Relaxed structures from a DFT study of an adlayer of atomic B on Mo(111)

They can include metastable forms and reference structures, such as a clean host or a free molecule. Learned potentials proposed many of the starting structures, and made any amorphous part.

A slab (B10Mo84), relaxed in rev-vdW-DF2 with the first 42 atoms held:
94
Lattice="11.7814 0 0 -5.8907 10.203 0 0 0 25" pbc="T T F"
Mo 9.257 0.486 6
Mo 1.683 1.943 6
Mo 5.891 3.401 6
Mo -1.683 4.859 6
Mo 2.525 6.316 6
Mo 6.732 7.774 6
Mo -0.841 9.231 6
Mo 6.732 0.972 6.909
Mo -0.841 2.429 6.909
Mo 3.366 3.887 6.909
Mo 7.574 5.344 6.909
Mo 0 6.802 6.909
Mo 4.208 8.26 6.909
Mo -3.366 9.717 6.909
Mo 0 0 7.818
Mo 4.208 1.458 7.818
Mo 8.415 2.915 7.818
Mo 0.842 4.373 7.818
Mo 5.049 5.83 7.818
Mo -2.525 7.288 7.818
Mo 1.683 8.745 7.818
Mo 9.257 0.486 8.727
Mo 1.683 1.943 8.727
Mo 5.891 3.401 8.727
Mo -1.683 4.859 8.727
Mo 2.525 6.316 8.727
Mo 6.732 7.774 8.727
Mo -0.841 9.231 8.727
Mo 6.732 0.972 9.636
Mo -0.841 2.429 9.636
Mo 3.366 3.887 9.636
Mo 7.574 5.344 9.636
Mo 0 6.802 9.636
Mo 4.208 8.26 9.636
Mo -3.366 9.717 9.636
Mo 0 0 10.545
Mo 4.208 1.458 10.545
Mo 8.415 2.915 10.545
Mo 0.842 4.373 10.545
Mo 5.049 5.83 10.545
Mo -2.525 7.288 10.545
Mo 1.683 8.745 10.545
Mo 5.899 3.394 11.423
Mo 9.249 0.488 11.459
Mo 1.676 1.936 11.465
Mo -1.677 4.864 11.464
Mo 2.515 6.323 11.466
Mo 6.736 7.77 11.479
Mo -0.843 9.226 11.469
Mo 6.734 0.941 12.38
Mo -0.85 2.428 12.384
Mo 3.357 3.893 12.364
Mo 7.594 5.349 12.378
Mo -0.014 6.808 12.391
Mo 4.215 8.255 12.397
Mo -3.365 9.703 12.394
Mo 4.179 1.452 13.29
Mo 8.437 2.921 13.309
Mo 0.852 4.372 13.312
Mo 5.027 5.82 13.269
Mo -2.537 7.268 13.343
Mo 1.689 8.759 13.325
Mo 5.859 10.185 13.299
Mo 5.897 3.406 14.012
Mo 9.24 0.483 14.225
Mo 1.714 1.936 14.226
Mo -1.684 4.87 14.231
Mo 2.531 6.323 14.236
Mo -0.856 9.25 14.233
Mo 6.769 7.729 14.259
Mo 3.411 3.9 15.046
Mo 6.649 1.14 15.127
Mo -0.715 2.396 15.07
Mo 7.392 5.332 15.134
Mo 0.108 6.769 15.076
Mo 4.257 8.114 15.073
Mo -3.486 9.745 15.052
Mo 5.776 10.166 15.832
Mo 4.243 1.448 15.875
Mo 8.502 2.914 15.915
Mo 0.771 4.385 15.867
Mo 5.04 5.665 15.886
Mo -2.419 7.263 15.906
Mo 1.621 8.895 15.9
B 5.686 3.373 16.134
B 8.329 0.716 16.51
B 9.907 1.192 16.514
B -1.37 3.952 16.516
B -2.645 5.057 16.486
B -1.054 5.576 16.536
B -0.514 8.367 16.496
B -1.843 9.41 16.494
B 3.639 9.743 16.49
B -0.272 9.997 16.539

A slab (B10Mo84), relaxed in rev-vdW-DF2 with the first 42 atoms held:
94
Lattice="11.7814 0 0 -5.8907 10.203 0 0 0 25" pbc="T T F"
Mo 9.257 0.486 6
Mo 1.683 1.943 6
Mo 5.891 3.401 6
Mo -1.683 4.859 6
Mo 2.525 6.316 6
Mo 6.732 7.774 6
Mo -0.841 9.231 6
Mo 6.732 0.972 6.909
Mo -0.841 2.429 6.909
Mo 3.366 3.887 6.909
Mo 7.574 5.344 6.909
Mo 0 6.802 6.909
Mo 4.208 8.26 6.909
Mo -3.366 9.717 6.909
Mo 0 0 7.818
Mo 4.208 1.458 7.818
Mo 8.415 2.915 7.818
Mo 0.842 4.373 7.818
Mo 5.049 5.83 7.818
Mo -2.525 7.288 7.818
Mo 1.683 8.745 7.818
Mo 9.257 0.486 8.727
Mo 1.683 1.943 8.727
Mo 5.891 3.401 8.727
Mo -1.683 4.859 8.727
Mo 2.525 6.316 8.727
Mo 6.732 7.774 8.727
Mo -0.841 9.231 8.727
Mo 6.732 0.972 9.636
Mo -0.841 2.429 9.636
Mo 3.366 3.887 9.636
Mo 7.574 5.344 9.636
Mo 0 6.802 9.636
Mo 4.208 8.26 9.636
Mo -3.366 9.717 9.636
Mo 0 0 10.545
Mo 4.208 1.458 10.545
Mo 8.415 2.915 10.545
Mo 0.842 4.373 10.545
Mo 5.049 5.83 10.545
Mo -2.525 7.288 10.545
Mo 1.683 8.745 10.545
Mo 5.899 3.39 11.424
Mo 2.522 6.337 11.427
Mo 9.254 0.494 11.469
Mo 1.676 1.924 11.476
Mo -1.679 4.864 11.458
Mo 6.739 7.785 11.496
Mo -0.844 9.22 11.477
Mo 3.358 3.874 12.332
Mo 6.735 0.939 12.389
Mo -0.843 2.427 12.41
Mo 7.58 5.349 12.377
Mo -0.024 6.805 12.385
Mo 4.224 8.287 12.395
Mo -3.363 9.695 12.416
Mo 11.746 0.012 13.345
Mo 4.177 1.421 13.311
Mo 8.425 2.919 13.316
Mo 0.881 4.364 13.274
Mo 5.049 5.844 13.26
Mo 1.684 8.765 13.335
Mo -2.527 7.263 13.366
Mo 5.856 3.391 14.003
Mo 2.542 6.327 14.009
Mo 9.261 0.495 14.249
Mo -1.681 4.859 14.158
Mo 1.676 1.943 14.262
Mo 6.747 7.76 14.302
Mo -0.84 9.199 14.263
Mo 3.45 3.889 15.027
Mo 6.66 1.118 15.129
Mo 7.365 5.308 15.138
Mo -3.468 9.717 15.085
Mo -0.744 2.586 15.164
Mo 0.153 6.679 15.176
Mo 4.24 8.091 15.159
Mo 11.674 0.045 15.849
Mo 4.25 1.401 15.879
Mo 8.396 2.887 15.903
Mo 1.02 4.43 15.879
Mo 4.897 5.694 15.933
Mo -2.347 7.192 15.924
Mo 1.676 8.81 15.936
B 5.879 3.452 16.12
B 2.557 6.4 16.131
B -2.687 5.012 16.357
B -1.056 5.043 16.374
B 8.318 0.681 16.509
B 9.884 1.251 16.517
B -0.486 8.318 16.534
B -1.807 9.365 16.508
B 3.68 9.784 16.507
B -0.231 9.951 16.54

A slab (B10Mo84), relaxed in rev-vdW-DF2 with the first 42 atoms held:
94
Lattice="11.7814 0 0 -5.8907 10.203 0 0 0 25" pbc="T T F"
Mo 9.257 0.486 6
Mo 1.683 1.943 6
Mo 5.891 3.401 6
Mo -1.683 4.859 6
Mo 2.525 6.316 6
Mo 6.732 7.774 6
Mo -0.841 9.231 6
Mo 6.732 0.972 6.909
Mo -0.841 2.429 6.909
Mo 3.366 3.887 6.909
Mo 7.574 5.344 6.909
Mo 0 6.802 6.909
Mo 4.208 8.26 6.909
Mo -3.366 9.717 6.909
Mo 0 0 7.818
Mo 4.208 1.458 7.818
Mo 8.415 2.915 7.818
Mo 0.842 4.373 7.818
Mo 5.049 5.83 7.818
Mo -2.525 7.288 7.818
Mo 1.683 8.745 7.818
Mo 9.257 0.486 8.727
Mo 1.683 1.943 8.727
Mo 5.891 3.401 8.727
Mo -1.683 4.859 8.727
Mo 2.525 6.316 8.727
Mo 6.732 7.774 8.727
Mo -0.841 9.231 8.727
Mo 6.732 0.972 9.636
Mo -0.841 2.429 9.636
Mo 3.366 3.887 9.636
Mo 7.574 5.344 9.636
Mo 0 6.802 9.636
Mo 4.208 8.26 9.636
Mo -3.366 9.717 9.636
Mo 0 0 10.545
Mo 4.208 1.458 10.545
Mo 8.415 2.915 10.545
Mo 0.842 4.373 10.545
Mo 5.049 5.83 10.545
Mo -2.525 7.288 10.545
Mo 1.683 8.745 10.545
Mo 9.238 0.49 11.429
Mo -1.689 4.868 11.436
Mo 1.691 1.93 11.471
Mo 5.903 3.387 11.47
Mo 2.525 6.302 11.458
Mo 6.729 7.778 11.465
Mo -0.839 9.25 11.462
Mo 6.725 0.974 12.442
Mo -0.835 2.432 12.358
Mo 3.388 3.873 12.373
Mo 7.558 5.342 12.389
Mo -0.016 6.813 12.395
Mo 4.204 8.247 12.361
Mo -3.365 9.722 12.404
Mo 11.755 0.002 13.301
Mo 4.224 1.458 13.332
Mo 8.43 2.937 13.317
Mo 0.853 4.345 13.269
Mo 5.038 5.805 13.31
Mo -2.537 7.336 13.286
Mo 1.649 8.699 13.307
Mo 9.291 0.466 14.053
Mo -1.698 4.886 14.106
Mo 1.734 1.907 14.245
Mo 2.507 6.295 14.187
Mo 6.695 7.817 14.221
Mo -0.827 9.274 14.241
Mo 5.936 3.377 14.255
Mo 3.288 3.889 15.04
Mo 4.185 8.188 15.015
Mo -0.754 2.434 15.069
Mo 7.527 5.539 15.089
Mo -0.059 6.583 15.119
Mo -3.516 9.787 15.1
Mo 7.137 0.888 15.357
Mo 4.996 5.727 15.842
Mo -2.524 7.444 15.82
Mo 11.464 0.016 15.89
Mo 4.425 1.425 15.897
Mo 0.935 4.343 15.87
Mo 1.556 8.557 15.865
Mo 8.463 3.203 15.956
B 9.51 1.247 16.258
B -1.236 4.184 16.318
B -2.41 5.301 16.349
B 3.314 9.848 16.29
B 6.316 2.562 16.511
B 4.951 3.543 16.506
B 6.494 4.213 16.532
B -0.578 8.265 16.499
B -1.787 9.468 16.491
B -0.163 9.876 16.51

A slab (B10Mo84), relaxed in rev-vdW-DF2 with the first 42 atoms held:
94
Lattice="11.7814 0 0 -5.8907 10.203 0 0 0 25" pbc="T T F"
Mo 9.257 0.486 6
Mo 1.683 1.943 6
Mo 5.891 3.401 6
Mo -1.683 4.859 6
Mo 2.525 6.316 6
Mo 6.732 7.774 6
Mo -0.841 9.231 6
Mo 6.732 0.972 6.909
Mo -0.841 2.429 6.909
Mo 3.366 3.887 6.909
Mo 7.574 5.344 6.909
Mo 0 6.802 6.909
Mo 4.208 8.26 6.909
Mo -3.366 9.717 6.909
Mo 0 0 7.818
Mo 4.208 1.458 7.818
Mo 8.415 2.915 7.818
Mo 0.842 4.373 7.818
Mo 5.049 5.83 7.818
Mo -2.525 7.288 7.818
Mo 1.683 8.745 7.818
Mo 9.257 0.486 8.727
Mo 1.683 1.943 8.727
Mo 5.891 3.401 8.727
Mo -1.683 4.859 8.727
Mo 2.525 6.316 8.727
Mo 6.732 7.774 8.727
Mo -0.841 9.231 8.727
Mo 6.732 0.972 9.636
Mo -0.841 2.429 9.636
Mo 3.366 3.887 9.636
Mo 7.574 5.344 9.636
Mo 0 6.802 9.636
Mo 4.208 8.26 9.636
Mo -3.366 9.717 9.636
Mo 0 0 10.545
Mo 4.208 1.458 10.545
Mo 8.415 2.915 10.545
Mo 0.842 4.373 10.545
Mo 5.049 5.83 10.545
Mo -2.525 7.288 10.545
Mo 1.683 8.745 10.545
Mo 9.247 0.488 11.445
Mo 5.896 3.392 11.448
Mo 1.682 1.932 11.47
Mo -1.689 4.872 11.456
Mo 2.507 6.315 11.461
Mo 6.746 7.764 11.473
Mo -0.842 9.233 11.473
Mo 3.356 3.883 12.349
Mo 6.724 0.962 12.381
Mo -0.842 2.425 12.391
Mo 7.57 5.338 12.392
Mo -0.015 6.815 12.394
Mo 4.23 8.248 12.355
Mo -3.355 9.719 12.401
Mo 4.203 1.462 13.334
Mo 8.425 2.926 13.285
Mo 0.793 4.353 13.301
Mo 5.017 5.805 13.278
Mo -2.526 7.282 13.348
Mo 1.699 8.755 13.325
Mo 5.877 10.164 13.291
Mo 9.273 0.475 14.127
Mo 5.873 3.413 14.129
Mo 1.697 1.927 14.23
Mo -1.696 4.875 14.219
Mo 2.525 6.333 14.207
Mo 6.79 7.753 14.237
Mo -0.833 9.272 14.237
Mo 3.245 3.927 14.994
Mo 4.29 8.123 15.011
Mo 6.802 1.075 15.149
Mo -0.786 2.295 15.101
Mo 7.421 5.377 15.111
Mo 0.128 6.779 15.09
Mo -3.491 9.762 15.086
Mo 0.722 4.343 15.839
Mo 4.326 1.474 15.91
Mo 8.466 2.977 15.863
Mo 5.023 5.736 15.863
Mo -2.391 7.278 15.907
Mo 1.675 8.915 15.921
Mo 5.824 10.163 15.867
B 8.794 0.832 16.365
B 6.301 3.041 16.38
B 3.729 9.638 16.426
B 4.78 3.598 16.457
B -1.394 3.929 16.515
B -2.645 5.078 16.487
B -1.052 5.56 16.52
B -0.482 8.372 16.496
B -1.801 9.432 16.485
B -0.224 10.001 16.553

A slab (B14Mo84), relaxed in rev-vdW-DF2 with the first 42 atoms held:
98
Lattice="11.7814 0 0 -5.8907 10.203 0 0 0 25" pbc="T T F"
Mo 9.257 0.486 6
Mo 1.683 1.943 6
Mo 5.891 3.401 6
Mo -1.683 4.859 6
Mo 2.525 6.316 6
Mo 6.732 7.774 6
Mo -0.841 9.231 6
Mo 6.732 0.972 6.909
Mo -0.841 2.429 6.909
Mo 3.366 3.887 6.909
Mo 7.574 5.344 6.909
Mo 0 6.802 6.909
Mo 4.208 8.26 6.909
Mo -3.366 9.717 6.909
Mo 0 0 7.818
Mo 4.208 1.458 7.818
Mo 8.415 2.915 7.818
Mo 0.842 4.373 7.818
Mo 5.049 5.83 7.818
Mo -2.525 7.288 7.818
Mo 1.683 8.745 7.818
Mo 9.257 0.486 8.727
Mo 1.683 1.943 8.727
Mo 5.891 3.401 8.727
Mo -1.683 4.859 8.727
Mo 2.525 6.316 8.727
Mo 6.732 7.774 8.727
Mo -0.841 9.231 8.727
Mo 6.732 0.972 9.636
Mo -0.841 2.429 9.636
Mo 3.366 3.887 9.636
Mo 7.574 5.344 9.636
Mo 0 6.802 9.636
Mo 4.208 8.26 9.636
Mo -3.366 9.717 9.636
Mo 0 0 10.545
Mo 4.208 1.458 10.545
Mo 8.415 2.915 10.545
Mo 0.842 4.373 10.545
Mo 5.049 5.83 10.545
Mo -2.525 7.288 10.545
Mo 1.683 8.745 10.545
Mo 6.738 7.769 11.426
Mo 9.253 0.496 11.469
Mo 1.677 1.939 11.483
Mo 5.889 3.399 11.472
Mo -1.686 4.855 11.47
Mo 2.519 6.311 11.469
Mo -0.838 9.227 11.47
Mo 6.727 0.972 12.298
Mo -0.847 2.43 12.401
Mo 3.365 3.879 12.398
Mo 7.582 5.317 12.376
Mo -0.013 6.801 12.397
Mo 4.199 8.274 12.369
Mo -3.343 9.717 12.383
Mo 11.749 0.01 13.295
Mo 4.178 1.452 13.334
Mo 8.42 2.929 13.339
Mo 0.825 4.376 13.297
Mo 5.023 5.803 13.29
Mo -2.498 7.278 13.304
Mo 1.706 8.725 13.315
Mo 6.751 7.774 13.998
Mo 9.248 0.495 14.249
Mo 5.909 3.408 14.249
Mo -0.866 9.236 14.237
Mo 1.739 1.889 14.278
Mo -1.713 4.846 14.266
Mo 2.545 6.348 14.253
Mo 6.713 0.959 14.848
Mo 3.252 3.91 15.046
Mo -0.685 2.409 15.09
Mo 7.501 5.509 15.118
Mo 0.115 6.761 15.068
Mo 4.275 8.16 15.088
Mo -3.515 9.702 15.128
Mo 0.752 4.391 15.872
Mo 5.104 5.805 15.879
Mo -2.472 7.282 15.946
Mo 5.81 10.065 15.9
Mo 4.333 1.433 15.986
Mo 8.409 2.917 16.041
Mo 1.627 8.908 15.991
B 6.732 7.774 16.105
B 9.948 1.186 16.491
B 4.889 3.62 16.487
B -1.387 3.945 16.547
B 6.499 4.165 16.516
B -2.626 5.059 16.526
B -1.051 5.592 16.537
B -0.536 8.314 16.48
B -1.835 9.402 16.498
B 3.678 9.737 16.506
B 8.375 0.696 16.68
B 6.191 2.554 16.66
B -0.265 9.933 16.712
B 6.732 0.982 17.035

A slab (B14Mo84), relaxed in rev-vdW-DF2 with the first 42 atoms held:
98
Lattice="11.7814 0 0 -5.8907 10.203 0 0 0 25" pbc="T T F"
Mo 9.257 0.486 6
Mo 1.683 1.943 6
Mo 5.891 3.401 6
Mo -1.683 4.859 6
Mo 2.525 6.316 6
Mo 6.732 7.774 6
Mo -0.841 9.231 6
Mo 6.732 0.972 6.909
Mo -0.841 2.429 6.909
Mo 3.366 3.887 6.909
Mo 7.574 5.344 6.909
Mo 0 6.802 6.909
Mo 4.208 8.26 6.909
Mo -3.366 9.717 6.909
Mo 0 0 7.818
Mo 4.208 1.458 7.818
Mo 8.415 2.915 7.818
Mo 0.842 4.373 7.818
Mo 5.049 5.83 7.818
Mo -2.525 7.288 7.818
Mo 1.683 8.745 7.818
Mo 9.257 0.486 8.727
Mo 1.683 1.943 8.727
Mo 5.891 3.401 8.727
Mo -1.683 4.859 8.727
Mo 2.525 6.316 8.727
Mo 6.732 7.774 8.727
Mo -0.841 9.231 8.727
Mo 6.732 0.972 9.636
Mo -0.841 2.429 9.636
Mo 3.366 3.887 9.636
Mo 7.574 5.344 9.636
Mo 0 6.802 9.636
Mo 4.208 8.26 9.636
Mo -3.366 9.717 9.636
Mo 0 0 10.545
Mo 4.208 1.458 10.545
Mo 8.415 2.915 10.545
Mo 0.842 4.373 10.545
Mo 5.049 5.83 10.545
Mo -2.525 7.288 10.545
Mo 1.683 8.745 10.545
Mo 1.679 1.934 11.442
Mo 9.25 0.482 11.46
Mo 5.904 3.403 11.461
Mo -1.676 4.862 11.472
Mo 2.52 6.327 11.457
Mo 6.735 7.771 11.466
Mo -0.85 9.232 11.468
Mo 3.372 3.887 12.348
Mo 6.729 0.945 12.388
Mo -0.853 2.427 12.384
Mo 7.591 5.347 12.385
Mo -0.025 6.807 12.393
Mo 4.214 8.259 12.38
Mo -3.365 9.703 12.376
Mo 4.212 1.481 13.303
Mo 8.436 2.9 13.314
Mo 0.864 4.381 13.301
Mo 5.067 5.831 13.281
Mo -2.533 7.286 13.331
Mo 1.668 8.76 13.312
Mo 5.871 10.179 13.284
Mo 1.694 1.941 14.104
Mo 9.256 0.473 14.218
Mo 5.897 3.382 14.217
Mo -1.667 4.865 14.239
Mo 2.495 6.322 14.207
Mo 6.75 7.75 14.233
Mo -0.898 9.218 14.239
Mo 3.451 3.989 14.982
Mo 6.663 1.075 15.076
Mo -0.705 2.389 15.113
Mo 7.479 5.245 15.074
Mo 0.108 6.771 15.074
Mo 4.112 8.111 15.07
Mo -3.433 9.806 15.084
Mo 4.079 1.378 15.935
Mo 8.577 2.874 15.909
Mo 0.793 4.295 15.917
Mo 5.106 5.867 15.876
Mo 1.601 8.89 15.907
Mo 5.815 10.093 15.927
Mo -2.532 7.27 15.969
B 1.409 1.499 16.353
B 2.402 2.793 16.399
B 8.314 0.718 16.51
B 9.917 1.139 16.526
B -2.615 5.006 16.497
B -1.046 5.584 16.515
B 7.056 6.833 16.549
B 5.765 7.905 16.55
B -0.529 8.338 16.501
B -4.453 8.463 16.51
B -1.822 9.385 16.538
B 3.606 9.733 16.491
B -0.283 9.996 16.534
B -1.328 3.951 16.557

A slab (B14Mo84), relaxed in rev-vdW-DF2 with the first 42 atoms held:
98
Lattice="11.7814 0 0 -5.8907 10.203 0 0 0 25" pbc="T T F"
Mo 9.257 0.486 6
Mo 1.683 1.943 6
Mo 5.891 3.401 6
Mo -1.683 4.859 6
Mo 2.525 6.316 6
Mo 6.732 7.774 6
Mo -0.841 9.231 6
Mo 6.732 0.972 6.909
Mo -0.841 2.429 6.909
Mo 3.366 3.887 6.909
Mo 7.574 5.344 6.909
Mo 0 6.802 6.909
Mo 4.208 8.26 6.909
Mo -3.366 9.717 6.909
Mo 0 0 7.818
Mo 4.208 1.458 7.818
Mo 8.415 2.915 7.818
Mo 0.842 4.373 7.818
Mo 5.049 5.83 7.818
Mo -2.525 7.288 7.818
Mo 1.683 8.745 7.818
Mo 9.257 0.486 8.727
Mo 1.683 1.943 8.727
Mo 5.891 3.401 8.727
Mo -1.683 4.859 8.727
Mo 2.525 6.316 8.727
Mo 6.732 7.774 8.727
Mo -0.841 9.231 8.727
Mo 6.732 0.972 9.636
Mo -0.841 2.429 9.636
Mo 3.366 3.887 9.636
Mo 7.574 5.344 9.636
Mo 0 6.802 9.636
Mo 4.208 8.26 9.636
Mo -3.366 9.717 9.636
Mo 0 0 10.545
Mo 4.208 1.458 10.545
Mo 8.415 2.915 10.545
Mo 0.842 4.373 10.545
Mo 5.049 5.83 10.545
Mo -2.525 7.288 10.545
Mo 1.683 8.745 10.545
Mo 5.903 3.4 11.429
Mo 2.513 6.329 11.431
Mo 9.257 0.485 11.464
Mo 1.68 1.931 11.47
Mo -1.675 4.864 11.474
Mo 6.736 7.769 11.472
Mo -0.853 9.231 11.475
Mo 6.733 0.945 12.386
Mo -0.849 2.432 12.394
Mo 3.36 3.878 12.351
Mo 7.605 5.362 12.39
Mo -0.028 6.808 12.39
Mo 4.227 8.274 12.386
Mo -3.367 9.687 12.396
Mo 4.178 1.463 13.3
Mo 8.447 2.905 13.305
Mo 0.859 4.353 13.299
Mo 5.043 5.817 13.268
Mo 1.664 8.779 13.309
Mo 5.878 10.185 13.32
Mo -2.518 7.277 13.353
Mo 5.883 3.413 14.028
Mo 2.528 6.306 14.037
Mo 9.259 0.472 14.221
Mo 1.696 1.942 14.242
Mo -1.667 4.901 14.254
Mo 6.742 7.723 14.258
Mo -0.868 9.231 14.253
Mo 6.656 1.134 15.122
Mo -0.705 2.417 15.065
Mo 3.381 3.897 15.122
Mo 7.466 5.204 15.122
Mo 0.171 6.771 15.128
Mo 4.096 8.11 15.12
Mo -3.409 9.831 15.078
Mo 4.276 1.459 15.907
Mo 8.552 2.897 15.917
Mo 0.839 4.459 15.907
Mo 5.047 5.803 15.935
Mo 1.62 8.884 15.929
Mo 5.779 10.052 15.909
Mo -2.526 7.279 15.971
B 5.608 3.477 16.13
B 2.665 6.013 16.137
B 8.325 0.726 16.511
B 9.937 1.167 16.491
B -1.302 3.956 16.529
B -2.599 5.016 16.511
B -1.047 5.605 16.549
B 7.048 6.829 16.534
B -0.535 8.357 16.513
B -4.459 8.474 16.5
B -1.811 9.433 16.531
B 3.614 9.76 16.522
B 5.761 7.88 16.551
B -0.24 9.993 16.567

A slab (B14Mo84), relaxed in rev-vdW-DF2 with the first 42 atoms held:
98
Lattice="11.7814 0 0 -5.8907 10.203 0 0 0 25" pbc="T T F"
Mo 9.257 0.486 6
Mo 1.683 1.943 6
Mo 5.891 3.401 6
Mo -1.683 4.859 6
Mo 2.525 6.316 6
Mo 6.732 7.774 6
Mo -0.841 9.231 6
Mo 6.732 0.972 6.909
Mo -0.841 2.429 6.909
Mo 3.366 3.887 6.909
Mo 7.574 5.344 6.909
Mo 0 6.802 6.909
Mo 4.208 8.26 6.909
Mo -3.366 9.717 6.909
Mo 0 0 7.818
Mo 4.208 1.458 7.818
Mo 8.415 2.915 7.818
Mo 0.842 4.373 7.818
Mo 5.049 5.83 7.818
Mo -2.525 7.288 7.818
Mo 1.683 8.745 7.818
Mo 9.257 0.486 8.727
Mo 1.683 1.943 8.727
Mo 5.891 3.401 8.727
Mo -1.683 4.859 8.727
Mo 2.525 6.316 8.727
Mo 6.732 7.774 8.727
Mo -0.841 9.231 8.727
Mo 6.732 0.972 9.636
Mo -0.841 2.429 9.636
Mo 3.366 3.887 9.636
Mo 7.574 5.344 9.636
Mo 0 6.802 9.636
Mo 4.208 8.26 9.636
Mo -3.366 9.717 9.636
Mo 0 0 10.545
Mo 4.208 1.458 10.545
Mo 8.415 2.915 10.545
Mo 0.842 4.373 10.545
Mo 5.049 5.83 10.545
Mo -2.525 7.288 10.545
Mo 1.683 8.745 10.545
Mo 5.894 3.413 11.423
Mo 9.27 0.481 11.46
Mo 1.678 1.939 11.477
Mo -1.679 4.861 11.478
Mo 2.513 6.314 11.468
Mo 6.734 7.771 11.475
Mo -0.856 9.214 11.471
Mo 6.732 0.964 12.26
Mo -0.841 2.434 12.395
Mo 3.353 3.89 12.392
Mo 7.593 5.361 12.396
Mo -0.021 6.79 12.407
Mo 4.227 8.257 12.393
Mo -3.376 9.694 12.403
Mo 4.189 1.448 13.267
Mo 8.44 2.906 13.281
Mo 0.848 4.376 13.329
Mo 5.028 5.834 13.309
Mo 1.688 8.726 13.275
Mo 5.884 10.195 13.328
Mo -2.537 7.276 13.355
Mo 5.885 3.403 14.065
Mo 9.252 0.493 14.211
Mo 2.506 6.291 14.249
Mo -0.877 9.226 14.225
Mo 1.723 1.95 14.26
Mo -1.705 4.867 14.279
Mo 6.776 7.747 14.264
Mo 6.717 0.983 14.784
Mo -0.717 2.423 15.082
Mo 3.388 3.861 15.061
Mo 7.454 5.221 15.127
Mo 0.113 6.792 15.106
Mo 4.123 8.149 15.082
Mo -3.389 9.866 15.109
Mo 0.766 4.39 15.89
Mo 5.104 5.844 15.884
Mo 1.637 8.844 15.903
Mo 5.76 10.067 15.928
Mo 4.427 1.514 15.955
Mo 8.453 2.88 15.991
Mo -2.495 7.308 16.005
B 6.151 2.997 16.231
B 9.885 1.174 16.468
B -2.634 5.014 16.533
B -1.068 5.586 16.548
B 7.074 6.858 16.543
B 5.77 7.89 16.546
B -0.477 8.438 16.53
B -4.452 8.506 16.505
B -1.752 9.501 16.509
B 3.566 9.778 16.518
B 8.223 0.735 16.635
B -1.36 3.943 16.56
B -0.142 10.111 16.738
B 6.625 1.463 16.954

A slab (B17Mo84), relaxed in rev-vdW-DF2 with the first 42 atoms held:
101
Lattice="11.7814 0 0 -5.8907 10.203 0 0 0 25" pbc="T T F"
Mo 9.257 0.486 6
Mo 1.683 1.943 6
Mo 5.891 3.401 6
Mo -1.683 4.859 6
Mo 2.525 6.316 6
Mo 6.732 7.774 6
Mo -0.841 9.231 6
Mo 6.732 0.972 6.909
Mo -0.841 2.429 6.909
Mo 3.366 3.887 6.909
Mo 7.574 5.344 6.909
Mo 0 6.802 6.909
Mo 4.208 8.26 6.909
Mo -3.366 9.717 6.909
Mo 0 0 7.818
Mo 4.208 1.458 7.818
Mo 8.415 2.915 7.818
Mo 0.842 4.373 7.818
Mo 5.049 5.83 7.818
Mo -2.525 7.288 7.818
Mo 1.683 8.745 7.818
Mo 9.257 0.486 8.727
Mo 1.683 1.943 8.727
Mo 5.891 3.401 8.727
Mo -1.683 4.859 8.727
Mo 2.525 6.316 8.727
Mo 6.732 7.774 8.727
Mo -0.841 9.231 8.727
Mo 6.732 0.972 9.636
Mo -0.841 2.429 9.636
Mo 3.366 3.887 9.636
Mo 7.574 5.344 9.636
Mo 0 6.802 9.636
Mo 4.208 8.26 9.636
Mo -3.366 9.717 9.636
Mo 0 0 10.545
Mo 4.208 1.458 10.545
Mo 8.415 2.915 10.545
Mo 0.842 4.373 10.545
Mo 5.049 5.83 10.545
Mo -2.525 7.288 10.545
Mo 1.683 8.745 10.545
Mo 1.682 1.935 11.433
Mo 5.9 3.419 11.436
Mo 9.271 0.485 11.467
Mo -1.679 4.869 11.486
Mo 2.515 6.319 11.454
Mo 6.737 7.768 11.488
Mo -0.85 9.208 11.477
Mo 6.731 0.967 12.266
Mo -0.863 2.447 12.389
Mo 3.364 3.902 12.364
Mo 7.594 5.372 12.421
Mo -0.02 6.79 12.424
Mo 4.221 8.252 12.388
Mo -3.361 9.67 12.401
Mo 4.213 1.438 13.245
Mo 8.445 2.915 13.3
Mo 0.859 4.372 13.304
Mo 5.025 5.826 13.328
Mo 1.693 8.748 13.268
Mo 5.874 10.182 13.322
Mo -2.523 7.283 13.388
Mo 1.694 1.938 14.022
Mo 5.874 3.422 14.098
Mo 9.248 0.527 14.223
Mo 2.506 6.291 14.166
Mo -1.69 4.864 14.298
Mo 6.774 7.769 14.28
Mo -0.863 9.209 14.263
Mo 6.699 1.017 14.772
Mo -0.691 2.416 15.119
Mo 7.444 5.232 15.148
Mo 4.146 8.227 15.082
Mo 3.388 3.731 15.154
Mo 0.166 6.778 15.162
Mo -3.399 9.92 15.177
Mo 1.679 8.844 15.938
Mo 4.336 1.461 16.021
Mo 8.423 2.904 16.006
Mo 0.815 4.298 15.959
Mo 4.97 5.95 15.965
Mo -2.493 7.304 16.022
Mo 5.811 10.146 15.969
B 1.89 1.981 16.13
B 6.085 2.984 16.243
B 2.823 5.34 16.39
B 2.611 6.935 16.406
B 9.881 1.227 16.5
B -2.623 5.024 16.545
B -1.038 5.561 16.547
B 7.044 6.879 16.536
B -4.427 8.517 16.526
B -1.743 9.437 16.524
B 3.593 9.832 16.532
B 8.221 0.759 16.631
B -1.375 3.924 16.564
B 5.779 7.963 16.56
B -0.455 8.411 16.561
B -0.138 10.085 16.704
B 6.595 1.458 16.936
